Relaxed structures from a DFT study of Ca on Si's site paired with one Si vacancy in CaSi2 (R-3m)

They can include metastable forms and reference structures, such as a clean host or a free molecule. Learned potentials proposed many of the starting structures, and made any amorphous part.

A periodic cell (33 Ca and 62 Si atoms), relaxed in r2SCAN:
95
Lattice="0 -8.9353 10.1064 -7.7382 -4.4676 -10.1064 7.7382 -4.4676 -10.1064" pbc="T T T"
Ca 0.024 -8.931 -17.768
Si -0.051 -11.118 -15.579
Si -1.924 -7.81 -15.621
Si 1.957 -7.81 -15.621
Si 0.026 -8.89 -14.658
Ca -0.013 -11.118 -12.496
Ca -1.929 -7.819 -12.511
Ca 1.951 -7.809 -12.518
Si -0.018 -13.408 -10.547
Si -1.929 -10.011 -10.463
Si 1.952 -10.043 -10.487
Si 0.023 -6.691 -10.492
Si 3.907 -6.72 -10.478
Si -3.796 -6.638 -10.489
Si -3.943 -8.914 -9.898
Si -0.002 -15.631 -9.706
Si -1.948 -12.28 -9.731
Si 1.921 -12.293 -9.714
Si 3.931 -8.98 -9.69
Si 0.027 -8.932 -9.699
Si -5.776 -5.583 -9.705
Si 1.97 -5.607 -9.67
Si 5.849 -5.559 -9.729
Si -1.89 -5.545 -9.675
Ca -3.913 -11.133 -7.788
Ca -1.991 -7.837 -7.771
Ca -1.937 -14.507 -7.693
Ca 1.938 -14.527 -7.674
Ca -0.012 -11.167 -7.698
Ca 3.839 -11.216 -7.67
Ca -5.83 -7.798 -7.654
Ca 1.917 -7.841 -7.661
Ca -3.846 -4.47 -7.658
Ca 3.858 -4.413 -7.662
Ca 0.031 -4.49 -7.636
Ca 5.53 -7.549 -7.425
Si -3.864 -13.364 -5.592
Si -1.955 -10.079 -5.601
Si 0.002 -13.4 -5.534
Si 3.865 -13.414 -5.514
Si -5.825 -10.057 -5.538
Si 1.947 -10.077 -5.527
Si -3.93 -6.691 -5.54
Si -0.038 -6.726 -5.54
Si 1.928 -3.294 -5.544
Si 3.768 -6.606 -5.401
Si -1.873 -3.392 -5.444
Si -2.028 -7.865 -4.67
Si -1.948 -14.502 -4.595
Si 1.934 -14.526 -4.582
Si -0.021 -11.156 -4.607
Si 3.844 -11.203 -4.604
Si -3.874 -11.149 -4.631
Si -5.852 -7.818 -4.571
Si 1.887 -7.835 -4.553
Si 5.747 -7.608 -4.459
Si -3.857 -4.473 -4.55
Si 0.1 -4.522 -4.48
Si 3.83 -4.385 -4.546
Ca 5.789 -10.021 -2.642
Ca -0.24 -7.092 -2.589
Ca 2.12 -2.943 -2.579
Ca -5.812 -10.06 -2.451
Ca -1.978 -10.115 -2.455
Ca 0.003 -13.402 -2.435
Ca 3.869 -13.406 -2.435
Ca -3.847 -13.332 -2.449
Ca 1.942 -10.081 -2.434
Ca -3.893 -6.709 -2.411
Ca -1.911 -3.369 -2.374
Ca 3.886 -6.689 -2.344
Ca 1.243 -5.192 -0.821
Si -5.806 -12.285 -0.396
Si -1.931 -12.29 -0.394
Si 1.943 -12.314 -0.384
Si 5.809 -12.261 -0.449
Si -0.007 -9.038 -0.379
Si 3.867 -8.973 -0.429
Si -3.876 -8.947 -0.399
Si -1.821 -5.611 -0.356
Si 0.037 -2.361 -0.274
Si 1.908 -7.781 0.187
Si -3.868 -11.177 0.407
Si -0.011 -11.236 0.436
Si 3.888 -11.185 0.394
Si -1.925 -7.862 0.415
Si -0.417 -4.309 1.06
Ca 1.928 -10.006 2.332
Ca 0.04 -6.769 2.444
Ca -1.926 -10.09 2.456
Si -0.029 -8.904 4.567
Si 1.923 -9.96 5.434
Si -1.926 -10.064 5.55
Si 0.048 -6.727 5.532
Ca -0.002 -8.922 7.684

A periodic cell (33 Ca and 62 Si atoms), relaxed in r2SCAN:
95
Lattice="0 -8.9353 10.1064 -7.7382 -4.4676 -10.1064 7.7382 -4.4676 -10.1064" pbc="T T T"
Ca -0.017 -8.953 -17.748
Si -1.939 -7.773 -15.67
Si 0.025 -11.19 -15.645
Si 1.875 -7.86 -15.544
Si -0.102 -8.988 -14.607
Ca 0.185 -11.474 -12.653
Ca -2.159 -7.471 -12.722
Ca 1.899 -7.825 -12.473
Ca -1.314 -9.595 -10.758
Si 0.028 -13.487 -10.48
Si -3.941 -6.662 -10.505
Si 3.86 -6.727 -10.502
Si -0.068 -6.796 -10.431
Si 1.746 -9.951 -10.25
Si -3.923 -8.957 -9.998
Si -1.871 -12.237 -9.883
Si 3.905 -9.004 -9.77
Si 0.019 -15.687 -9.667
Si 1.904 -12.286 -9.657
Si 1.888 -5.607 -9.716
Si 5.787 -5.596 -9.684
Si -5.83 -5.549 -9.669
Si -1.965 -5.695 -9.531
Si 0.251 -8.572 -8.891
Ca -1.924 -14.457 -7.765
Ca -3.764 -11.054 -7.769
Ca 0.017 -4.273 -7.776
Ca 3.871 -11.207 -7.652
Ca -5.652 -7.83 -7.749
Ca 5.901 -7.825 -7.669
Ca 3.86 -4.434 -7.687
Ca 1.93 -14.539 -7.642
Ca 0.012 -11.134 -7.6
Ca 2.476 -7.795 -7.558
Ca -3.869 -4.506 -7.601
Ca -0.898 -7.313 -6.46
Si -3.901 -13.392 -5.606
Si -5.755 -10.052 -5.559
Si 1.88 -3.346 -5.575
Si 0.029 -13.361 -5.52
Si 3.864 -13.42 -5.496
Si 5.81 -10.059 -5.516
Si 2.004 -10.042 -5.481
Si -3.833 -6.702 -5.464
Si -1.955 -3.319 -5.521
Si -1.94 -10.066 -5.435
Si 3.965 -6.663 -5.44
Si -0.051 -4.558 -4.776
Si -1.943 -14.429 -4.668
Si -3.857 -11.212 -4.603
Si -5.749 -7.822 -4.628
Si 1.972 -7.804 -4.629
Si 5.858 -7.816 -4.559
Si 3.854 -4.413 -4.611
Si 1.918 -14.535 -4.544
Si 3.898 -11.207 -4.55
Si 0.037 -11.146 -4.523
Si -3.882 -4.463 -4.52
Si -2.355 -8.068 -4.19
Ca -0.06 -6.746 -2.702
Ca -3.922 -13.364 -2.458
Ca -1.906 -3.369 -2.473
Ca 1.891 -3.376 -2.496
Ca 0.009 -13.404 -2.394
Ca 3.874 -13.415 -2.414
Ca -5.715 -10.063 -2.437
Ca 1.98 -10.023 -2.432
Ca 5.817 -10.05 -2.413
Ca 3.827 -6.71 -2.416
Ca -1.966 -10.159 -2.308
Ca -3.978 -6.677 -2.279
Si 0.011 -8.895 -0.455
Si -1.896 -5.611 -0.469
Si 1.829 -5.584 -0.523
Si -5.806 -12.287 -0.39
Si 1.938 -12.284 -0.404
Si 5.809 -12.299 -0.394
Si 3.904 -8.935 -0.393
Si -0.008 -2.225 -0.405
Si -1.945 -12.383 -0.322
Si -3.878 -8.942 -0.29
Si -0.013 -11.13 0.342
Si -3.87 -11.202 0.448
Si 3.862 -11.171 0.388
Si -1.917 -7.813 0.42
Si 1.955 -7.788 0.372
Si -0.016 -4.469 0.394
Ca -1.953 -10.042 2.443
Ca 1.942 -10.016 2.387
Ca 0.034 -6.686 2.425
Si -0.002 -8.922 4.57
Si 1.936 -10.06 5.48
Si -1.939 -10.037 5.527
Si 0.035 -6.682 5.516
Ca 0.005 -8.924 7.662

A periodic cell (33 Ca and 62 Si atoms), relaxed in r2SCAN:
95
Lattice="0 -8.9353 10.1064 -7.7382 -4.4676 -10.1064 7.7382 -4.4676 -10.1064" pbc="T T T"
Ca -0.001 -8.928 -17.807
Si -0.026 -11.179 -15.661
Si 1.924 -7.782 -15.658
Si -1.955 -7.83 -15.641
Si -0.001 -8.936 -14.719
Ca -0.013 -11.182 -12.567
Ca -1.936 -7.818 -12.552
Ca 1.937 -7.784 -12.559
Si 0.019 -13.406 -10.566
Si -1.901 -10.045 -10.496
Si 1.895 -10.015 -10.473
Si -3.847 -6.676 -10.496
Si 0.001 -6.7 -10.526
Si 3.866 -6.685 -10.536
Si 2.003 -12.302 -9.858
Si -1.912 -12.303 -9.752
Si 3.921 -8.959 -9.843
Si -5.808 -5.556 -9.751
Si 0.015 -15.628 -9.742
Si -3.813 -8.902 -9.688
Si 1.927 -5.588 -9.691
Si 5.799 -5.584 -9.712
Si -0.005 -8.9 -9.642
Si -1.907 -5.606 -9.643
Ca -1.929 -14.523 -7.701
Ca 1.964 -14.503 -7.703
Ca -3.866 -11.213 -7.729
Ca 0.037 -11.201 -7.71
Ca 3.881 -11.172 -7.708
Ca -2.063 -7.892 -7.731
Ca 2.023 -7.878 -7.696
Ca -5.839 -7.793 -7.728
Ca 5.791 -7.839 -7.679
Ca 3.849 -4.479 -7.664
Ca -3.878 -4.419 -7.71
Ca -0.009 -4.36 -7.698
Si -3.891 -13.421 -5.555
Si 0.026 -13.429 -5.552
Si -1.902 -10.113 -5.602
Si -5.789 -10.044 -5.561
Si -3.906 -6.642 -5.602
Si 3.88 -13.396 -5.537
Si 1.974 -10.07 -5.518
Si 5.809 -10.062 -5.524
Si 3.815 -6.735 -5.501
Si 1.878 -3.38 -5.502
Si -1.93 -3.308 -5.518
Si -3.848 -11.172 -4.651
Si -5.796 -7.799 -4.65
Si -1.936 -14.52 -4.613
Si 1.939 -14.516 -4.602
Si 0.017 -11.201 -4.645
Si 3.878 -11.19 -4.573
Si 1.859 -7.85 -4.615
Si 5.788 -7.815 -4.592
Ca -1.199 -7.392 -4.65
Si -0.065 -4.517 -4.614
Si 3.839 -4.485 -4.582
Si -3.889 -4.437 -4.644
Ca -3.887 -13.407 -2.461
Ca 0.03 -13.418 -2.452
Ca -1.929 -10.366 -2.502
Ca -4.139 -6.538 -2.502
Ca 3.88 -13.397 -2.448
Ca 5.815 -10.064 -2.447
Ca -5.731 -10.01 -2.427
Ca 1.893 -10.026 -2.413
Ca 3.925 -6.726 -2.418
Ca -1.933 -3.401 -2.413
Ca 1.939 -3.292 -2.42
Ca 0.438 -6.452 -2.277
Si -1.853 -7.769 -1.464
Si -5.797 -12.268 -0.459
Si -1.923 -12.338 -0.367
Si 1.946 -12.297 -0.43
Si 5.807 -12.284 -0.395
Si 3.888 -8.952 -0.433
Si -0.005 -2.208 -0.434
Si 2.029 -5.529 -0.259
Si -3.531 -8.74 -0.003
Si -0.284 -8.74 0.074
Si -1.907 -5.924 0.073
Si -3.849 -11.101 0.248
Si 0.005 -11.111 0.262
Si 1.921 -7.835 0.286
Si -0.021 -4.469 0.289
Si 3.867 -11.173 0.394
Ca 1.91 -10.052 2.426
Ca -1.931 -10.041 2.399
Ca 0.024 -6.687 2.41
Si -0.006 -8.926 4.582
Si 1.929 -10.067 5.514
Si -1.948 -10.034 5.534
Si 0.029 -6.685 5.527
Ca -0.005 -8.919 7.659

A periodic cell (33 Ca and 62 Si atoms), relaxed in r2SCAN:
95
Lattice="0 -8.9353 10.1064 -7.7382 -4.4676 -10.1064 7.7382 -4.4676 -10.1064" pbc="T T T"
Ca 0.024 -8.946 -17.83
Si -0.032 -11.174 -15.668
Si 1.962 -7.943 -15.667
Si -1.887 -7.79 -15.604
Si 0.028 -8.952 -14.708
Ca -0.049 -11.186 -12.56
Ca 1.94 -8.097 -12.578
Ca -1.841 -7.761 -12.495
Si 1.709 -5.455 -11.759
Si -1.963 -10.051 -10.569
Si -0.008 -13.399 -10.513
Si 1.907 -10.172 -10.452
Si -3.813 -6.708 -10.524
Si 0.298 -6.561 -10.135
Si 3.843 -8.974 -9.878
Si 5.823 -5.543 -9.878
Si -1.959 -12.272 -9.77
Si -0.021 -8.919 -9.835
Si -1.859 -5.588 -9.754
Si -3.87 -8.934 -9.714
Si -5.725 -5.585 -9.709
Si 0.051 -15.567 -9.621
Si 1.899 -12.366 -9.621
Ca 3.167 -6.297 -9.598
Ca 5.803 -7.819 -7.752
Ca -1.967 -14.461 -7.726
Ca -3.873 -11.167 -7.694
Ca -0.068 -11.171 -7.726
Ca 3.89 -11.185 -7.723
Ca -5.804 -7.809 -7.687
Ca -1.954 -7.803 -7.67
Ca -3.812 -4.493 -7.664
Ca 0.073 -4.51 -7.654
Ca 1.745 -8.085 -7.563
Ca 4.004 -4.171 -7.563
Ca 1.919 -14.511 -7.376
Si 3.991 -13.365 -5.561
Si -0.178 -13.301 -5.592
Si 5.791 -10.023 -5.561
Si 3.785 -6.654 -5.62
Si -3.927 -13.402 -5.541
Si 1.933 -10.109 -5.497
Si -5.813 -10.048 -5.527
Si -1.965 -10.003 -5.541
Si -3.869 -6.708 -5.513
Si -0.018 -6.717 -5.483
Si -1.903 -3.37 -5.505
Si 1.938 -3.328 -5.483
Si 5.742 -7.784 -4.663
Si -1.999 -14.496 -4.619
Si -3.874 -11.167 -4.586
Si 3.897 -11.186 -4.601
Si -0.053 -11.126 -4.619
Si -5.827 -7.809 -4.589
Si -1.964 -7.81 -4.551
Si 1.927 -7.849 -4.563
Si -3.848 -4.48 -4.577
Si 3.891 -4.446 -4.563
Si 0.01 -4.474 -4.526
Ca -0.466 -13.135 -2.565
Ca 4.113 -13.269 -2.472
Ca 5.793 -10.002 -2.454
Ca 3.848 -6.69 -2.465
Ca -3.941 -13.406 -2.415
Ca 1.931 -10.163 -2.389
Ca -5.817 -10.045 -2.431
Ca -1.969 -9.989 -2.415
Ca -3.866 -6.705 -2.403
Ca -0.004 -6.716 -2.4
Ca 1.945 -3.341 -2.4
Ca -1.973 -3.329 -2.303
Si 3.853 -8.912 -0.463
Si -5.805 -12.267 -0.369
Si 0.033 -8.982 -0.417
Si -3.887 -8.944 -0.369
Si -1.93 -5.646 -0.361
Si 1.934 -5.585 -0.404
Si 0.055 -2.208 -0.361
Si -2.009 -12.243 -0.309
Si 5.893 -12.203 -0.346
Si 1.962 -12.616 -0.029
Si 3.844 -11.16 0.272
Si 0.041 -11.234 0.353
Si -1.895 -7.888 0.397
Si 1.932 -7.82 0.392
Si 0.001 -4.469 0.39
Si -3.928 -11.135 0.525
Ca -1.884 -10.09 2.442
Ca 1.911 -10.044 2.436
Ca -0.01 -6.707 2.419
Si 0.005 -8.933 4.593
Si -1.913 -10.066 5.529
Si -0.021 -6.687 5.517
Si 1.912 -10.031 5.556
Ca 0.004 -8.937 7.703

A periodic cell (33 Ca and 62 Si atoms), relaxed in r2SCAN:
95
Lattice="0 -8.9353 10.1064 -7.7382 -4.4676 -10.1064 7.7382 -4.4676 -10.1064" pbc="T T T"
Ca 0.12 -8.896 -17.73
Si -0.005 -11.147 -15.622
Si 2.007 -7.793 -15.567
Si -1.86 -7.786 -15.544
Si 0.077 -8.925 -14.668
Ca -0.039 -11.199 -12.534
Ca 1.932 -8.075 -12.495
Ca -1.838 -7.767 -12.472
Si 1.854 -5.324 -11.696
Si -0.035 -13.431 -10.512
Si -1.954 -10.05 -10.548
Si -3.788 -6.704 -10.508
Si 1.905 -10.157 -10.449
Si 0.349 -6.53 -10.16
Si 3.841 -8.917 -9.945
Si -0.013 -8.893 -9.823
Si 1.885 -12.359 -9.67
Si -1.964 -12.276 -9.744
Si -3.866 -8.933 -9.696
Si -5.705 -5.599 -9.69
Si -1.826 -5.592 -9.734
Si -0.014 -15.607 -9.624
Ca 3.275 -6.226 -9.612
Si 5.952 -5.527 -9.627
Ca 3.88 -11.067 -7.848
Ca -1.936 -14.448 -7.67
Ca -3.889 -11.163 -7.668
Ca -0.059 -11.177 -7.705
Ca -5.807 -7.826 -7.659
Ca -1.952 -7.802 -7.654
Ca 5.826 -7.804 -7.704
Ca 1.754 -8.028 -7.572
Ca -3.81 -4.482 -7.635
Ca 0.094 -4.51 -7.633
Ca 1.972 -14.482 -7.534
Ca 4.045 -4.161 -7.491
Si 4.551 -13.017 -5.966
Si 5.777 -9.994 -5.554
Si 3.804 -6.649 -5.58
Si -3.905 -13.403 -5.504
Si -0.045 -13.348 -5.544
Si -5.833 -10.063 -5.517
Si 1.917 -10.088 -5.529
Si -1.96 -10.004 -5.524
Si -3.864 -6.712 -5.499
Si -0.003 -6.702 -5.467
Si -1.898 -3.376 -5.526
Si 1.952 -3.319 -5.445
Si -1.957 -14.481 -4.601
Si -3.878 -11.161 -4.571
Si -0.049 -11.141 -4.622
Si 3.894 -11.148 -4.635
Si 1.934 -7.855 -4.551
Si -5.817 -7.823 -4.57
Si -1.956 -7.809 -4.554
Si 5.772 -7.757 -4.625
Si -3.838 -4.485 -4.573
Si 0.009 -4.455 -4.51
Si 3.9 -4.444 -4.52
Ca 2.638 -14.009 -4.239
Ca -0.463 -13.17 -2.508
Ca -3.945 -13.397 -2.394
Ca 1.976 -10.287 -2.387
Ca -5.84 -10.065 -2.432
Ca 5.745 -10.104 -2.446
Ca -1.956 -9.994 -2.429
Ca -3.86 -6.697 -2.412
Ca -0.003 -6.711 -2.405
Ca 3.853 -6.706 -2.443
Ca 1.942 -3.333 -2.375
Ca -2.039 -3.239 -2.307
Si -5.842 -12.287 -0.366
Si 5.806 -12.279 -0.354
Si -3.897 -8.954 -0.402
Si 0.054 -8.986 -0.45
Si 3.849 -8.926 -0.446
Si -1.928 -5.615 -0.393
Si 1.937 -5.588 -0.394
Si -1.996 -12.251 -0.298
Si 0.058 -2.211 -0.336
Si 1.987 -12.572 0.067
Si 0.057 -11.23 0.344
Si -1.899 -7.879 0.287
Si 3.863 -11.141 0.373
Si 1.927 -7.822 0.418
Si 0.002 -4.478 0.413
Si -3.934 -11.154 0.482
Ca -1.815 -10.133 2.332
Ca -0.106 -6.764 2.447
Ca 1.922 -10.04 2.483
Si -0.007 -8.96 4.601
Si -1.931 -10.069 5.506
Si -0.045 -6.702 5.515
Si 1.93 -10.022 5.591
Ca -0.112 -8.942 7.697

A periodic cell (33 Ca and 62 Si atoms), relaxed in r2SCAN:
95
Lattice="0 -8.9353 10.1064 -7.7382 -4.4676 -10.1064 7.7382 -4.4676 -10.1064" pbc="T T T"
Ca 0.005 -8.929 -17.785
Si -1.85 -7.715 -15.654
Si -0.153 -11.164 -15.628
Si 1.948 -7.823 -15.632
Si -0.001 -8.922 -14.689
Ca -0.082 -11.14 -12.513
Ca -1.936 -7.785 -12.517
Ca 1.939 -7.813 -12.534
Si -0.022 -13.395 -10.529
Si 0.022 -6.676 -10.495
Si 3.887 -6.71 -10.505
Si 1.852 -10.019 -10.428
Si -1.916 -9.932 -10.358
Si -3.83 -6.718 -10.444
Si -4.083 -9.027 -9.93
Si 3.856 -8.977 -9.754
Si -0.003 -15.627 -9.717
Si -1.955 -12.252 -9.739
Si 1.916 -12.291 -9.718
Si -5.803 -5.589 -9.719
Si 1.964 -5.555 -9.694
Si 5.812 -5.561 -9.705
Si -1.907 -5.574 -9.645
Si 0.014 -8.832 -9.497
Ca -3.937 -11.176 -7.757
Ca -2.289 -7.893 -7.78
Ca 5.856 -7.858 -7.776
Ca 2.242 -7.821 -7.762
Ca -1.929 -14.479 -7.692
Ca 1.938 -14.518 -7.676
Ca 3.913 -11.26 -7.722
Ca -0.012 -11.203 -7.692
Ca -5.902 -7.831 -7.724
Ca -3.876 -4.484 -7.668
Ca 3.915 -4.39 -7.66
Ca 0.073 -4.476 -7.623
Si 2.048 -10.274 -5.647
Si 3.935 -13.509 -5.532
Si -3.876 -13.394 -5.549
Si -0.011 -13.38 -5.53
Si -2.047 -10.08 -5.539
Si -5.842 -10.048 -5.529
Si 5.777 -10.032 -5.539
Si -4.071 -6.702 -5.523
Si 3.832 -6.533 -5.543
Si -1.864 -3.503 -5.534
Si 2.002 -3.254 -5.496
Ca 0.203 -8.234 -5.379
Si -1.926 -14.47 -4.582
Si 1.936 -14.518 -4.59
Si 3.917 -11.267 -4.613
Si -3.909 -11.199 -4.587
Si 0.011 -11.164 -4.612
Si -5.971 -7.808 -4.572
Si -3.864 -4.49 -4.57
Si 3.967 -4.356 -4.583
Si -2.341 -7.891 -4.474
Si 5.651 -7.792 -4.546
Si 0.2 -4.452 -4.468
Si 1.817 -6.302 -4.219
Ca 3.896 -13.431 -2.451
Ca 1.974 -9.939 -2.547
Ca -3.874 -13.427 -2.418
Ca 0.015 -13.381 -2.434
Ca -5.818 -10.04 -2.442
Ca -1.96 -10.05 -2.42
Ca 5.769 -10.039 -2.427
Ca -3.974 -6.686 -2.36
Ca -1.87 -3.417 -2.405
Ca 1.981 -3.458 -2.333
Ca -0.053 -6.647 -2.161
Ca 3.903 -6.578 -2.243
Si -5.808 -12.286 -0.41
Si -1.936 -12.305 -0.383
Si 1.964 -12.257 -0.435
Si 5.809 -12.284 -0.413
Si 0.056 -9 -0.377
Si -3.884 -8.948 -0.389
Si 3.818 -8.921 -0.39
Si -0.019 -2.269 -0.351
Si -1.941 -5.575 -0.318
Si 1.909 -7.649 0.199
Si 0.147 -4.568 0.201
Si -3.873 -11.181 0.412
Si -0.001 -11.22 0.413
Si 3.902 -11.15 0.383
Si -1.912 -7.865 0.373
Ca 1.937 -9.976 2.348
Ca -1.904 -10.112 2.432
Ca -0.002 -6.704 2.37
Si -0.003 -8.943 4.574
Si -1.873 -10.183 5.523
Si 1.951 -9.999 5.533
Si -0.035 -6.704 5.52
Ca 0.008 -8.981 7.687

A periodic cell (50 Ca and 100 Si atoms), relaxed in r2SCAN:
150
Lattice="9.6727 5.5846 -10.1064 -9.6727 5.5846 -10.1064 0 11.1691 10.1064" pbc="T T T"
Ca 0 11.169 -17.785
Si -3.869 8.935 -15.636
Si 0 8.935 -15.636
Si 3.869 8.935 -15.636
Si -1.934 12.286 -15.636
Si 1.935 12.286 -15.636
Si 0 15.637 -15.636
Si 0 11.169 -14.683
Ca -3.869 8.935 -12.534
Ca 0 8.935 -12.534
Ca 3.869 8.935 -12.534
Ca -1.934 12.286 -12.534
Ca 1.935 12.286 -12.534
Ca 0 15.637 -12.534
Si -7.738 6.702 -10.512
Si -3.869 6.702 -10.512
Si 0 6.702 -10.512
Si 3.869 6.702 -10.512
Si 7.738 6.702 -10.512
Si -5.804 10.052 -10.512
Si -1.935 10.052 -10.512
Si 1.935 10.052 -10.512
Si 5.804 10.052 -10.512
Si -3.869 13.403 -10.512
Si 0 13.403 -10.512
Si 3.869 13.403 -10.512
Si -1.934 16.754 -10.512
Si 1.935 16.754 -10.512
Si 0 20.104 -10.512
Si -5.804 7.818 -9.7
Si -1.935 7.818 -9.7
Si 1.934 7.818 -9.7
Si 5.804 7.818 -9.7
Si -3.869 11.169 -9.7
Si 0 11.169 -9.7
Si 3.869 11.169 -9.7
Si -1.934 14.52 -9.7
Si 1.934 14.52 -9.7
Si 0 17.871 -9.7
Ca -5.804 5.585 -7.679
Ca -1.934 5.585 -7.679
Ca 1.934 5.585 -7.679
Ca 5.804 5.585 -7.679
Ca -7.738 8.935 -7.679
Ca -3.869 8.935 -7.679
Ca 0 8.935 -7.679
Ca 3.869 8.935 -7.679
Ca 7.738 8.935 -7.679
Ca -5.804 12.286 -7.679
Ca -1.934 12.286 -7.679
Ca 1.934 12.286 -7.679
Ca 5.804 12.286 -7.679
Ca -3.869 15.637 -7.679
Ca 0 15.637 -7.679
Ca 3.869 15.637 -7.679
Ca -1.935 18.988 -7.679
Ca 1.935 18.988 -7.679
Si -1.934 3.351 -5.53
Si 1.934 3.351 -5.53
Si -3.869 6.702 -5.53
Si 0 6.702 -5.53
Si 3.869 6.701 -5.53
Si -5.804 10.052 -5.53
Si -1.935 10.052 -5.53
Si 1.934 10.052 -5.53
Si 5.804 10.052 -5.53
Si -7.738 13.403 -5.53
Si -3.869 13.403 -5.53
Si 0 13.403 -5.53
Si 3.869 13.403 -5.53
Si 7.738 13.403 -5.53
Si -5.804 16.754 -5.53
Si -1.934 16.754 -5.53
Si 1.935 16.754 -5.53
Si 5.804 16.754 -5.53
Si -5.804 5.585 -4.577
Si -1.935 5.585 -4.577
Si 1.935 5.585 -4.577
Si 5.804 5.585 -4.577
Si -7.738 8.935 -4.577
Si -3.869 8.935 -4.577
Si 0 8.935 -4.577
Si 3.869 8.935 -4.577
Si 7.738 8.935 -4.577
Si -5.804 12.286 -4.577
Si -1.934 12.286 -4.577
Si 1.935 12.286 -4.577
Si 5.804 12.286 -4.577
Si -3.869 15.637 -4.577
Si 0 15.637 -4.577
Si 3.869 15.637 -4.577
Si -1.934 18.988 -4.577
Si 1.934 18.988 -4.577
Ca -1.935 3.351 -2.428
Ca 1.934 3.351 -2.428
Ca -3.869 6.702 -2.428
Ca 0 6.702 -2.428
Ca 3.869 6.701 -2.428
Ca -5.804 10.052 -2.428
Ca -1.935 10.052 -2.428
Ca 1.934 10.052 -2.428
Ca 5.804 10.052 -2.428
Ca -7.738 13.403 -2.428
Ca -3.869 13.403 -2.428
Ca 0 13.403 -2.428
Ca 3.869 13.403 -2.428
Ca 7.738 13.403 -2.428
Ca -5.804 16.754 -2.428
Ca -1.934 16.754 -2.428
Ca 1.935 16.754 -2.428
Ca 5.804 16.754 -2.428
Si 0 4.468 -0.406
Si -1.935 7.818 -0.406
Si 1.935 7.818 -0.406
Si -3.869 11.169 -0.406
Si 0 11.169 -0.406
Si 3.869 11.169 -0.406
Si -5.804 14.52 -0.406
Si -1.935 14.52 -0.406
Si 1.935 14.52 -0.406
Si 5.804 14.52 -0.406
Si 0 2.234 0.406
Si -1.935 5.585 0.406
Si 1.935 5.585 0.406
Si -3.869 8.935 0.406
Si 0 8.935 0.406
Si 3.869 8.935 0.406
Si -5.804 12.286 0.406
Si -1.934 12.286 0.406
Si 1.935 12.286 0.406
Si 5.804 12.286 0.406
Si -7.738 15.637 0.406
Si -3.869 15.637 0.406
Si 0 15.637 0.406
Si 3.869 15.637 0.406
Si 7.738 15.637 0.406
Ca 0 6.702 2.428
Ca -1.934 10.052 2.428
Ca 1.934 10.052 2.428
Ca -3.869 13.403 2.428
Ca 0 13.403 2.428
Ca 3.869 13.403 2.428
Si 0 11.169 4.577
Si 0 6.702 5.53
Si -1.935 10.052 5.53
Si 1.934 10.052 5.53
Si -3.869 13.403 5.53
Si 0 13.403 5.53
Si 3.869 13.403 5.53
Ca 0 11.169 7.679
